Relaxed point defects in BaCd4Al12Se9S12 (Cm)

Each is one defect in a periodic cell, named by the atoms that it adds and removes. Nearby atoms may have rearranged, and its site needn't be the most stable one. Unless it was free, the lattice is the bulk crystal's, which may come from another functional.

One Cd vacancy (Al24Ba2Cd7S24Se18), relaxed in r2SCAN+rVV10:
75
Lattice="-7.6368 0 10.5274 3.8228 7.5666 10.5309 -7.6368 15.1332 10.5274" pbc="T T T"
S -1.793 1.78 2.651
Al 0.01 1.903 3.937
Se -3.773 7.567 5.294
Se -3.799 3.712 5.372
Se 0.03 3.864 5.387
Al -1.89 3.731 6.891
S -5.665 1.818 7.952
S -5.715 5.66 8.036
S -5.715 9.474 8.036
S -1.882 5.634 8.061
S 1.979 5.655 8.083
Al 0.032 5.638 9.215
Se -3.787 3.872 10.61
Se 0.15 7.567 10.621
Se -3.787 11.261 10.61
Se -7.591 3.683 10.667
Se -7.681 7.567 10.685
Se -7.591 11.45 10.667
Ba -7.49 15.133 10.651
Cd -2.463 7.567 11.331
Cd -5.097 7.567 11.364
Al -5.648 3.759 12.138
Al -5.648 11.374 12.138
Al -1.884 11.396 12.098
S -9.43 13.353 13.179
S -5.77 13.357 13.2
S -9.494 5.649 13.313
S -5.697 5.628 13.335
S -1.826 5.631 13.303
S -9.494 9.485 13.313
S -5.697 9.505 13.335
S -1.826 9.503 13.303
S -1.876 13.303 13.254
Cd -3.76 15.133 14.178
Al -3.758 5.651 14.424
Al -3.758 9.483 14.424
Al 0.052 13.212 14.362
Al -7.627 13.23 14.465
Se -3.624 7.567 15.855
Se -7.606 11.27 15.914
Se -11.436 11.421 15.9
Se -3.79 11.449 15.879
Se -7.737 15.133 15.91
Ba -11.413 15.133 16.186
Cd -6.224 7.567 16.579
Cd -8.845 7.567 16.73
Cd -5.219 15.133 16.785
Cd -2.433 15.133 16.824
Al -5.682 11.348 17.383
Al -1.896 11.312 17.384
Al -9.527 11.402 17.418
Al -5.682 18.919 17.383
S -9.636 13.359 18.445
S -9.636 16.907 18.445
S -13.302 13.315 18.48
S -9.519 9.499 18.589
S -5.658 9.478 18.61
S -5.682 13.245 18.571
S -5.682 17.021 18.571
Al -7.604 9.495 19.742
Al -3.789 13.242 19.777
Al -11.441 13.286 19.752
Al -11.441 16.981 19.752
Al -3.789 17.024 19.777
Se -7.594 11.475 21.156
Se -11.667 15.133 21.208
Se -7.594 18.792 21.156
Al -9.521 18.87 22.625
Al -5.717 11.344 22.709
Al -5.717 18.923 22.709
S -13.406 16.91 23.728
S -9.513 16.964 23.782
Al -7.585 17.054 24.889
Se -11.427 18.818 26.406
Al -9.533 18.954 27.911
